Relaxed structures from a DFT study of these cases:
- an O vacancy with added 2 H near the interface of amorphous HfO2 on amorphous InGaZnO4
- an O vacancy near the interface of amorphous HfO2 on amorphous InGaZnO4

They can include metastable forms and reference structures, such as a clean host or a free molecule. Learned potentials proposed many of the starting structures, and made any amorphous part.

A periodic cell (Ga20H2Hf40In20O159Zn20, charge +2), relaxed in r2SCAN:
261
Lattice="11 0 0 0 11 0 0 0 26.3517" pbc="T T T"
O 7.908 1.049 0.036
O 6.08 8.413 0.072
In 1.734 9.345 0.221
O 4.375 5.73 0.434
O 5.202 0.099 0.465
Ga 0.866 4.359 0.714
O 3.449 8.295 0.67
In 9.55 2.164 0.905
O 10.378 5.614 0.854
Zn 5.248 2.036 0.995
O 0.232 7.984 1.107
O 7.652 9.788 1.513
Zn 7.013 7.535 1.57
O 7.204 5.457 1.665
In 4.855 9.589 1.823
O 0.763 10.316 1.848
In 1.904 1.062 1.921
In 9.719 9.584 1.861
O 0.769 2.86 1.981
O 1.853 5.391 1.975
Zn 7.281 0.599 2.06
O 3.681 2.174 2.198
Ga 9.014 5.531 2.228
In 3.651 6.63 2.206
O 6.652 2.431 2.341
O 8.817 7.482 2.293
Ga 0.676 6.801 2.468
O 9.245 3.681 2.637
O 9.268 0.869 2.657
Zn 6.218 4.222 2.846
O 5.39 7.765 2.756
O 3.224 10.469 2.837
Zn 2.96 3.804 2.862
O 2.008 7.847 3.146
O 4.546 4.899 3.436
O 5.875 10.868 3.407
O 10.486 5.951 3.627
Ga 1.639 9.638 3.583
Zn 4.263 0.96 3.711
Zn 8.17 2.454 3.835
In 0.127 3.867 3.788
O 10.375 9.307 3.931
O 1.248 0.632 4.104
O 7.723 5.979 4.487
In 9.165 7.617 4.508
In 10.218 0.389 4.608
O 2.027 4.026 4.568
In 5.847 7.173 4.704
O 3.735 6.841 4.944
Ga 6.863 10.377 4.851
O 6.812 3.251 5.043
O 7.325 8.648 4.991
O 8.201 0.666 5.245
O 10.218 2.642 5.182
O 3.775 1.75 5.393
In 3.723 4.803 5.494
O 2.121 9.465 5.452
Ga 7.323 4.808 5.851
In 2.065 0.64 6.091
Zn 5.466 2.159 6.072
Ga 3.062 8.032 6.121
O 5.711 5.619 6.292
O 6.017 0.082 6.355
O 9.967 7.536 6.467
O 10.997 10.758 6.518
Zn 0.439 8.826 6.732
O 4.792 8.495 6.755
Ga 10.657 3.052 6.921
Ga 7.759 0.956 7.094
O 0.124 4.767 7.373
O 8.397 4.89 7.358
O 1.867 7.458 7.388
O 3.367 4.462 7.514
Ga 9.816 6.098 7.549
Ga 4.932 10.152 7.522
O 1.018 1.929 7.61
O 6.477 2.228 7.73
Zn 5.683 6.992 7.677
O 9.224 2.167 7.77
O 3.219 10.825 7.759
Zn 1.811 5.6 7.928
O 8.503 10.595 8.096
In 10.423 0.41 8.473
O 7.287 7.241 8.711
In 7.84 3.471 8.881
O 0.675 9.579 8.859
Zn 2.055 2.275 9.141
O 5.829 10.389 9.099
Ga 4.288 4.549 9.168
O 4.589 6.482 9.191
O 10.327 6.639 9.304
In 7.639 9.165 9.278
Ga 2.434 10.089 9.275
Zn 5.536 1.411 9.455
O 3.915 2.713 9.607
O 6.142 4.483 9.91
O 2.464 5.463 9.921
Ga 0.002 8.289 10.004
O 3.687 8.981 10.022
O 7.228 1.988 10.276
O 2.122 0.522 10.357
Ga 3.24 7.193 10.404
O 10.082 0.932 10.48
In 6.344 6.567 10.541
O 9.034 3.989 10.604
O 9.375 8.953 10.554
O 1.162 2.852 10.845
Ga 9.678 5.704 10.764
O 1.478 7.879 11.068
O 6.563 8.71 11.142
Ga 5.024 9.834 11.116
O 5.053 0.675 11.285
Ga 1.757 4.489 11.322
In 8.269 0.66 11.433
Zn 0.614 0.378 11.598
In 3.398 1.852 11.607
Zn 6.858 3.352 11.678
O 8.235 6.44 11.66
O 0.136 5.265 11.823
O 4.546 6.742 11.816
In 10.298 3.14 12.135
O 3.438 3.991 12.082
In 8.774 8.393 12.512
O 0.183 9.8 12.616
H 6.44 4.588 12.721
Ga 3.78 5.535 12.947
Ga 1.118 8.238 12.937
O 4.422 9.445 12.853
O 7.589 2.003 12.959
O 8.145 10.356 13.006
O 10.725 1.431 13.176
O 2.611 0.972 13.303
Zn 7.856 5.44 13.432
O 2.203 6.527 13.388
O 10.501 7.347 13.356
O 1.159 3.754 13.589
Zn 5.647 8.296 13.647
O 9.524 4.41 13.808
O 7.386 7.488 13.96
Zn 10.122 10.655 13.961
Hf 0.291 5.57 14.09
Zn 3.34 10.311 14.14
Hf 1.36 1.993 14.508
O 1.936 8.738 14.642
Hf 7.266 0.952 14.666
O 4.364 5.526 14.676
H 7.572 7.552 14.931
O 5.5 2.227 15.155
O 7.341 4.94 15.298
Hf 3.082 7.194 15.374
O 4.846 8.169 15.437
O 8.792 10.806 15.414
O 0.515 0.212 15.498
Hf 5.583 4.178 15.511
O 8.306 2.289 15.747
O 5.907 10.785 15.727
O 1.681 5.68 15.783
O 10.19 5.904 15.806
O 2.78 2.535 15.901
O 10.979 2.711 15.932
O 3.143 10.703 16.029
Hf 9.16 4.178 16.09
Hf 4.424 1.143 16.621
Hf 9.853 1.092 16.556
Hf 1.285 9.718 16.712
O 7.567 7.814 16.802
O 10.783 8.206 17.05
Hf 6 9.113 16.993
O 2.43 7.879 17.161
O 5.392 4.419 17.396
Hf 0.534 6.341 17.378
Hf 1.694 3.279 17.527
O 10.832 4.301 17.635
O 8.249 4.652 17.811
O 10.294 10.549 17.805
O 5.854 1.548 18.027
O 5.178 7.544 18.07
Hf 9.024 8.698 18.101
O 9.25 1.92 18.31
O 3.424 2.264 18.308
Hf 6.747 6.13 18.26
O 7.487 10.046 18.265
O 4.837 10.141 18.427
O 2.07 10.287 18.391
O 2.059 5.12 18.513
O 0.93 1.929 18.715
Hf 3.509 8.554 19.06
Hf 5.201 3.237 19.207
O 8.117 7.221 19.245
Hf 9.761 3.724 19.27
O 10.566 6.195 19.267
Hf 6.283 0.29 19.698
Hf 9.849 0.413 19.674
Hf 2.558 0.834 19.747
O 1.668 7.789 19.711
O 5.801 5.316 19.768
O 9.991 9.082 19.896
O 6.832 2.54 20.197
Hf 1.361 5.787 20.338
O 4.568 1.303 20.389
O 8.551 4.771 20.425
O 3.016 9.952 20.619
O 8.14 0.062 20.669
O 0.591 0.187 20.692
O 0.34 4.082 20.683
O 4.248 7.633 20.69
O 9.71 2.187 20.772
O 4.132 3.846 20.807
Hf 9.256 6.624 20.926
Hf 0.777 9.116 21.066
O 2.269 2.055 21.388
O 5.995 9.962 21.411
Hf 4.642 5.744 21.619
O 0.136 7.045 21.73
Hf 7.54 3.599 21.787
Hf 0.386 2.306 21.905
O 7.955 7.825 21.853
O 2.513 5.924 21.962
Hf 4.13 2.36 22.346
O 6.49 5.237 22.299
Hf 4.194 9.242 22.278
Hf 7.915 9.787 22.325
O 10.096 9.583 22.518
O 2.095 8.686 22.593
O 4.031 0.245 22.841
O 8.927 5.552 22.791
O 6.169 2.458 22.884
O 5.094 7.41 23.101
O 4.145 4.314 23.223
O 8.736 2.895 23.265
O 0.604 0.857 23.449
O 0.43 3.451 23.533
Hf 1.535 6.961 23.451
Hf 7.24 6.748 23.56
O 8.517 0.138 23.934
O 7.263 8.801 24.055
O 3.269 2.139 24.304
Hf 9.688 4.436 24.369
Hf 10.391 10.442 24.353
O 3.962 9.285 24.511
O 6.125 0.329 24.563
Hf 7.327 2.001 24.579
O 0.083 6.042 24.573
O 2.951 6.351 24.692
Hf 4.131 0.26 24.876
O 5.899 5.863 24.891
O 0.614 8.646 24.866
Hf 1.207 2.068 25.017
Hf 3.995 4.36 25.192
O 8.512 6.363 25.196
Hf 4.578 7.431 25.329
O 8.231 3.621 25.612
O 5.568 3.085 25.736
Hf 7.274 10.031 25.764
O 10.796 0.795 25.91
O 10.738 3.336 25.924
Hf 10.164 7.302 25.854
O 9.297 9.264 25.864
O 2.254 3.705 26.013
O 2.388 0.413 26.115
Zn 6.835 4.826 26.24

A periodic cell (Ga20H2Hf40In20O159Zn20, charge +2), relaxed in r2SCAN:
261
Lattice="11 0 0 0 11 0 0 0 26.3517" pbc="T T T"
O 7.886 1.057 0.048
O 6.041 8.405 0.103
In 1.709 9.315 0.234
O 4.348 5.703 0.435
O 5.182 0.084 0.469
Ga 0.829 4.326 0.71
O 3.424 8.267 0.669
In 9.561 2.118 0.914
O 10.351 5.586 0.861
Zn 5.216 2.021 0.994
O 0.203 7.951 1.118
O 7.633 9.781 1.523
Zn 6.966 7.489 1.578
O 7.17 5.424 1.66
In 4.835 9.56 1.821
In 1.879 1.032 1.91
In 9.69 9.538 1.867
O 0.732 10.287 1.858
O 0.708 2.812 1.964
O 1.817 5.344 1.988
Zn 7.252 0.591 2.061
O 3.643 2.154 2.2
Ga 8.98 5.504 2.223
In 3.617 6.6 2.199
O 8.772 7.45 2.297
O 6.597 2.41 2.362
Ga 0.646 6.766 2.477
O 9.213 3.66 2.636
O 9.236 0.859 2.675
O 5.347 7.735 2.775
O 3.2 10.44 2.836
Zn 2.945 3.782 2.887
Zn 6.181 4.207 2.858
O 1.984 7.814 3.143
O 5.847 10.842 3.409
O 4.513 4.883 3.464
O 10.45 5.925 3.634
Ga 1.62 9.607 3.584
Zn 4.238 0.938 3.706
Zn 8.139 2.432 3.826
In 0.095 3.838 3.778
O 10.327 9.277 3.937
O 1.225 0.598 4.105
O 7.667 5.955 4.493
In 9.115 7.587 4.511
In 10.191 0.364 4.604
O 1.989 3.982 4.582
In 5.784 7.139 4.727
Ga 6.832 10.343 4.849
O 6.797 3.221 5.049
O 3.673 6.795 4.984
O 7.276 8.611 5.005
O 10.205 2.621 5.191
O 8.175 0.625 5.251
O 3.748 1.728 5.392
In 3.663 4.765 5.539
O 2.068 9.418 5.458
Ga 7.284 4.783 5.856
In 2.034 0.613 6.086
Zn 5.446 2.127 6.058
Ga 3.007 7.994 6.154
O 5.662 5.57 6.314
O 5.987 0.046 6.357
O 9.929 7.512 6.47
O 10.96 10.741 6.518
Zn 0.392 8.806 6.735
O 4.753 8.445 6.765
Ga 10.651 3.038 6.925
Ga 7.74 0.931 7.087
O 0.091 4.747 7.433
O 8.363 4.885 7.359
O 1.824 7.44 7.444
Ga 4.894 10.113 7.508
O 1.007 1.907 7.616
O 3.306 4.453 7.572
Ga 9.787 6.084 7.563
O 6.462 2.203 7.713
Zn 5.607 6.934 7.705
O 3.176 10.765 7.729
O 9.206 2.151 7.76
Zn 1.768 5.589 8.033
O 8.463 10.592 8.137
In 10.402 0.403 8.466
O 7.228 7.22 8.718
In 7.816 3.451 8.857
O 0.618 9.566 8.862
Zn 2.066 2.236 9.142
O 5.776 10.359 9.097
Ga 4.235 4.507 9.234
O 4.542 6.424 9.246
Ga 2.398 10.017 9.248
O 10.262 6.661 9.325
In 7.588 9.137 9.278
Zn 5.533 1.38 9.433
O 3.943 2.657 9.584
O 6.129 4.458 9.936
O 2.414 5.401 10.049
Ga 10.946 8.306 10.034
O 3.667 8.909 9.966
O 2.199 0.454 10.337
O 7.208 1.965 10.257
Ga 3.192 7.15 10.442
O 10.068 0.947 10.464
O 8.95 3.997 10.609
In 6.33 6.535 10.552
O 9.318 8.995 10.59
Ga 9.644 5.693 10.776
O 1.266 2.723 10.895
O 1.44 7.876 11.063
Ga 4.96 9.831 11.068
O 6.506 8.694 11.162
In 8.246 0.588 11.346
O 5.125 0.656 11.315
Zn 0.657 0.537 11.542
Ga 1.695 4.368 11.482
In 3.448 1.826 11.583
Zn 6.896 3.38 11.629
O 8.217 6.456 11.685
O 0.041 5.187 11.857
O 4.574 6.742 11.887
O 3.522 3.965 12.071
In 9.974 3.108 12.293
In 8.734 8.442 12.55
O 0.266 9.889 12.554
O 4.247 9.398 12.748
H 6.468 4.533 12.779
O 7.964 2.115 12.867
Ga 1.148 8.308 12.922
Ga 3.744 5.506 12.962
O 8.056 10.415 13.013
O 10.881 1.52 13.197
O 10.51 7.423 13.335
O 2.75 1.024 13.352
O 2.2 6.582 13.383
Zn 5.52 8.165 13.385
Zn 7.814 5.505 13.478
O 1.293 3.902 13.551
O 9.509 4.481 13.89
O 7.323 7.522 13.92
Zn 10.369 10.715 13.984
Hf 0.268 5.646 14.091
Zn 3.388 10.323 14.149
Hf 1.5 2.126 14.455
Hf 7.456 0.951 14.602
O 4.342 5.551 14.687
O 1.911 8.775 14.676
H 7.481 7.679 14.883
O 5.667 2.27 15.053
O 4.82 8.213 15.274
O 7.327 5.016 15.352
Hf 3.058 7.204 15.363
O 9.016 10.873 15.354
O 0.723 0.294 15.509
Hf 5.582 4.202 15.493
O 8.468 2.318 15.694
O 6.099 10.848 15.706
O 2.949 2.657 15.847
O 1.667 5.709 15.783
O 10.185 5.98 15.823
O 0.154 2.779 15.909
Hf 9.17 4.237 16.118
O 3.377 10.686 16.053
Hf 4.531 1.243 16.528
Hf 10.037 1.161 16.563
O 7.586 8.162 16.703
Hf 1.313 9.739 16.733
Hf 5.862 9.085 16.797
O 10.82 8.247 17.077
O 2.454 7.899 17.157
O 5.393 4.332 17.392
Hf 0.545 6.374 17.402
Hf 1.75 3.338 17.481
O 10.84 4.331 17.605
O 8.235 4.677 17.816
O 10.473 10.592 17.8
O 5.144 7.417 17.888
O 5.833 1.48 18.035
Hf 9.047 8.789 18.082
O 9.312 1.992 18.261
O 3.445 2.272 18.269
Hf 6.679 6.085 18.294
O 2.228 10.294 18.351
O 2.06 5.154 18.513
O 5.09 9.937 18.532
O 7.924 10.403 18.519
O 0.993 1.965 18.629
O 8.07 7.264 19.141
Hf 3.527 8.533 19.058
Hf 5.174 3.183 19.211
Hf 9.783 3.799 19.272
O 10.543 6.147 19.265
Hf 9.649 0.439 19.629
Hf 2.53 0.855 19.704
O 1.643 7.793 19.686
Hf 6.3 0.25 19.766
O 5.772 5.279 19.778
O 9.96 8.948 19.933
O 6.825 2.518 20.179
O 4.543 1.287 20.374
O 8.521 4.82 20.413
Hf 1.347 5.794 20.356
O 0.482 0.178 20.597
O 2.995 9.944 20.609
O 9.657 2.232 20.723
O 0.363 4.06 20.677
O 4.243 7.59 20.657
O 4.103 3.818 20.81
O 8.103 0.159 20.903
Hf 9.227 6.698 20.873
Hf 0.738 9.133 21.048
O 2.231 2.006 21.391
O 5.968 9.927 21.437
Hf 4.617 5.713 21.643
O 0.117 7.021 21.72
Hf 7.546 3.574 21.757
O 7.891 7.814 21.845
Hf 0.337 2.26 21.876
O 2.498 5.923 21.975
Hf 4.102 2.336 22.345
O 6.469 5.197 22.303
Hf 4.156 9.231 22.274
Hf 7.881 9.767 22.388
O 10.065 9.538 22.545
O 2.058 8.684 22.582
O 4.015 0.228 22.842
O 8.913 5.552 22.777
O 6.154 2.444 22.869
O 5.054 7.383 23.089
O 8.739 2.849 23.229
O 4.113 4.29 23.228
O 0.568 0.821 23.432
O 0.411 3.412 23.509
Hf 1.505 6.962 23.455
Hf 7.225 6.71 23.552
O 8.501 0.098 23.997
O 7.225 8.757 24.097
O 3.238 2.112 24.302
Hf 9.665 4.418 24.331
Hf 10.383 10.404 24.366
O 3.942 9.268 24.504
O 6.107 0.308 24.564
Hf 7.319 1.978 24.557
O 0.067 6.015 24.572
O 2.924 6.346 24.698
Hf 4.111 0.24 24.881
O 5.874 5.856 24.891
O 0.599 8.616 24.875
Hf 1.177 2.05 24.992
Hf 3.96 4.343 25.199
O 8.494 6.343 25.191
Hf 4.56 7.419 25.32
O 8.181 3.625 25.541
O 5.527 3.071 25.74
Hf 7.259 10.018 25.783
O 10.791 0.769 25.912
O 10.698 3.315 25.906
Hf 10.141 7.266 25.857
O 9.283 9.233 25.886
O 2.217 3.681 26.008
O 2.37 0.378 26.117
Zn 6.798 4.795 26.233

A periodic cell (Ga20H2Hf40In20O159Zn20, charge +2), relaxed in r2SCAN:
261
Lattice="11 0 0 0 11 0 0 0 26.3517" pbc="T T T"
O 7.834 1.025 0.027
O 6.022 8.395 0.12
In 1.694 9.329 0.221
O 5.15 0.073 0.454
O 4.335 5.705 0.456
Ga 0.854 4.337 0.731
O 3.401 8.269 0.683
In 9.466 2.183 0.871
O 10.366 5.609 0.883
Zn 5.218 2.011 0.998
O 0.193 7.981 1.118
O 7.618 9.781 1.532
Zn 6.966 7.52 1.621
O 7.16 5.445 1.713
In 4.822 9.567 1.828
In 1.882 1.052 1.926
In 9.69 9.591 1.87
O 0.743 10.305 1.856
O 0.769 2.854 1.999
O 1.817 5.365 2.018
Zn 7.254 0.596 2.07
O 3.663 2.16 2.216
Ga 8.983 5.527 2.233
In 3.618 6.597 2.233
O 6.645 2.437 2.303
O 8.784 7.475 2.305
Ga 0.637 6.791 2.475
O 9.255 0.872 2.629
O 9.233 3.682 2.628
O 5.334 7.754 2.803
O 3.208 10.453 2.846
Zn 2.955 3.776 2.935
Zn 6.176 4.196 2.911
O 1.977 7.825 3.163
O 5.85 10.873 3.403
O 4.506 4.891 3.499
O 10.445 5.952 3.647
Ga 1.63 9.62 3.591
Zn 4.233 0.947 3.728
Zn 8.178 2.449 3.812
In 0.116 3.882 3.778
O 10.342 9.314 3.939
O 1.263 0.617 4.104
O 7.647 6.011 4.537
In 9.127 7.622 4.525
In 10.232 0.404 4.591
O 1.999 3.985 4.635
In 5.783 7.166 4.757
Ga 6.86 10.38 4.831
O 6.798 3.263 4.984
O 3.68 6.795 5.021
O 7.289 8.648 4.995
O 8.208 0.671 5.207
O 10.215 2.649 5.165
O 3.776 1.761 5.421
O 2.12 9.443 5.466
In 3.64 4.781 5.617
Ga 7.278 4.795 5.863
Zn 5.509 2.132 6.036
In 2.079 0.614 6.102
Ga 3.045 8.022 6.178
O 6.024 0.094 6.328
O 5.639 5.532 6.374
O 9.968 7.549 6.471
O 0.033 10.797 6.504
O 4.813 8.46 6.746
Zn 0.425 8.848 6.75
Ga 10.693 3.077 6.893
Ga 7.847 0.97 7.064
O 8.406 4.891 7.32
O 0.158 4.788 7.37
Ga 9.825 6.099 7.544
O 1.873 7.49 7.472
Ga 4.957 10.136 7.486
O 1.075 1.97 7.599
O 6.566 2.247 7.671
O 9.295 2.157 7.743
O 3.223 4.452 7.711
Zn 5.72 6.98 7.707
O 3.245 10.787 7.773
O 8.61 10.61 8.041
Zn 1.744 5.711 8.178
In 10.523 0.449 8.477
Zn 2.327 2.788 8.746
O 7.38 7.254 8.651
O 0.708 9.582 8.811
In 7.887 3.478 8.856
O 5.899 10.382 9.02
In 7.736 9.196 9.204
Ga 4.35 4.595 9.342
O 4.717 6.465 9.275
O 10.498 6.631 9.276
Ga 2.48 10.039 9.298
Zn 5.632 1.366 9.367
O 4.116 2.704 9.5
Ga 0.072 8.291 9.973
O 3.777 8.936 10.031
O 6.243 4.467 10.084
O 7.336 1.944 10.218
O 9.393 3.963 10.195
O 2.6 5.516 10.176
O 2.045 0.335 10.476
O 10.14 0.95 10.512
O 9.464 8.998 10.513
In 6.528 6.64 10.551
Ga 3.372 7.198 10.604
O 1.621 2.993 10.689
Ga 9.85 5.648 10.733
O 6.705 8.806 11.049
O 1.518 7.973 11.114
Ga 5.122 9.844 11.078
O 5.066 0.682 11.185
In 3.327 1.762 11.44
In 10.664 2.87 11.447
In 8.262 0.73 11.545
O 8.382 6.357 11.543
Zn 6.529 3.191 11.6
Zn 0.605 0.059 11.685
Ga 2.05 4.56 11.741
O 0.178 5.026 11.842
O 4.772 6.712 11.922
O 3.819 3.857 12.052
In 8.889 8.514 12.493
O 4.562 9.425 12.806
O 10.988 9.659 12.818
O 7.232 2.014 12.939
H 6.345 4.581 12.914
Ga 4.769 5.148 12.89
O 10.787 1.488 13.026
Ga 1.094 8.106 12.976
O 8.249 10.486 13.139
O 2.609 0.902 13.248
O 2.185 6.383 13.328
O 10.51 7.153 13.294
O 1.448 3.732 13.489
Zn 8.253 5.866 13.542
Zn 5.777 8.261 13.638
O 7.513 7.625 13.735
O 9.507 4.48 13.978
Zn 3.429 10.263 14.027
Hf 0.325 5.434 14.086
Zn 10.042 10.867 14.066
Hf 1.365 1.972 14.387
O 2.029 8.608 14.572
O 4.515 5.31 14.708
Hf 7.13 1.174 14.768
O 5.271 2.219 15.185
Hf 3.156 6.905 15.196
O 4.851 8.032 15.384
O 0.572 0.135 15.524
O 8.862 0.532 15.531
O 7.415 5.532 15.48
O 7.667 2.97 15.609
Hf 5.904 4.081 15.629
O 10.893 2.78 15.737
O 1.755 5.462 15.844
H 7.456 6.495 15.761
O 5.947 10.792 15.755
O 2.681 2.381 15.897
O 10.309 5.988 15.862
O 3.245 10.562 15.928
Hf 9.247 4.274 16.108
Hf 1.479 9.541 16.511
Hf 4.342 1.097 16.622
Hf 10.244 1.138 16.834
O 7.543 7.773 16.858
Hf 5.948 9.041 16.937
O 2.465 7.708 17.047
O 10.826 8.271 17.115
Hf 1.742 3.349 17.427
Hf 0.628 6.391 17.415
O 5.442 4.367 17.452
O 10.867 4.272 17.608
O 8.287 4.753 17.854
O 5.769 1.5 18.031
O 9.999 10.545 18.016
O 5.137 7.499 18.08
Hf 8.978 8.666 18.159
O 0.874 1.757 18.305
O 9.204 2.073 18.303
O 3.35 2.289 18.323
O 7.354 9.943 18.32
O 2.053 10.201 18.26
Hf 6.691 6.108 18.352
O 4.746 10.076 18.396
O 2.097 5.119 18.553
Hf 3.456 8.471 19.021
Hf 5.125 3.191 19.231
Hf 9.719 3.897 19.273
O 10.528 6.074 19.27
O 8.017 7.213 19.309
O 1.587 7.726 19.623
Hf 6.141 0.179 19.664
Hf 9.62 0.553 19.749
Hf 2.445 0.758 19.661
O 5.722 5.268 19.835
O 9.916 8.746 19.999
O 6.755 2.502 20.193
O 4.457 1.228 20.353
Hf 1.348 5.745 20.362
O 8.497 4.841 20.499
O 0.432 0.172 20.576
O 0.385 4 20.626
O 2.877 9.907 20.567
O 8.005 0.026 20.708
O 4.155 7.594 20.689
O 9.583 2.298 20.82
O 4.05 3.792 20.833
Hf 9.225 6.73 20.947
Hf 0.704 9.079 21.026
O 2.173 1.965 21.321
O 5.888 9.901 21.415
Hf 4.596 5.696 21.662
O 0.139 7 21.742
Hf 7.481 3.553 21.759
Hf 0.325 2.304 21.91
O 7.842 7.821 21.893
O 2.476 5.893 21.999
Hf 4.051 2.296 22.327
Hf 4.095 9.185 22.27
O 6.452 5.184 22.35
Hf 7.788 9.765 22.382
O 10.011 9.57 22.506
O 2.013 8.67 22.575
O 3.949 0.188 22.825
O 6.09 2.403 22.857
O 8.919 5.63 22.852
O 5.024 7.373 23.104
O 4.093 4.266 23.238
O 8.632 2.922 23.304
O 0.535 0.842 23.43
O 0.368 3.446 23.523
Hf 1.483 6.947 23.472
Hf 7.203 6.707 23.583
O 8.45 0.114 23.943
O 7.182 8.763 24.105
O 3.188 2.083 24.271
Hf 10.326 10.422 24.343
Hf 9.627 4.44 24.392
O 6.061 0.292 24.544
O 3.885 9.246 24.514
Hf 7.221 2.002 24.595
O 0.042 6.031 24.605
O 2.908 6.328 24.713
Hf 4.068 0.224 24.863
O 5.848 5.837 24.915
O 0.563 8.633 24.869
Hf 1.152 2.045 25.015
Hf 3.961 4.347 25.203
O 8.457 6.318 25.263
Hf 4.531 7.413 25.35
O 5.522 3.037 25.709
O 8.198 3.587 25.677
Hf 7.216 10.019 25.789
O 10.73 0.788 25.893
O 10.714 3.339 25.93
Hf 10.116 7.291 25.879
O 9.244 9.247 25.869
O 2.227 3.67 26.013
O 2.334 0.4 26.115
Zn 6.824 4.844 26.273
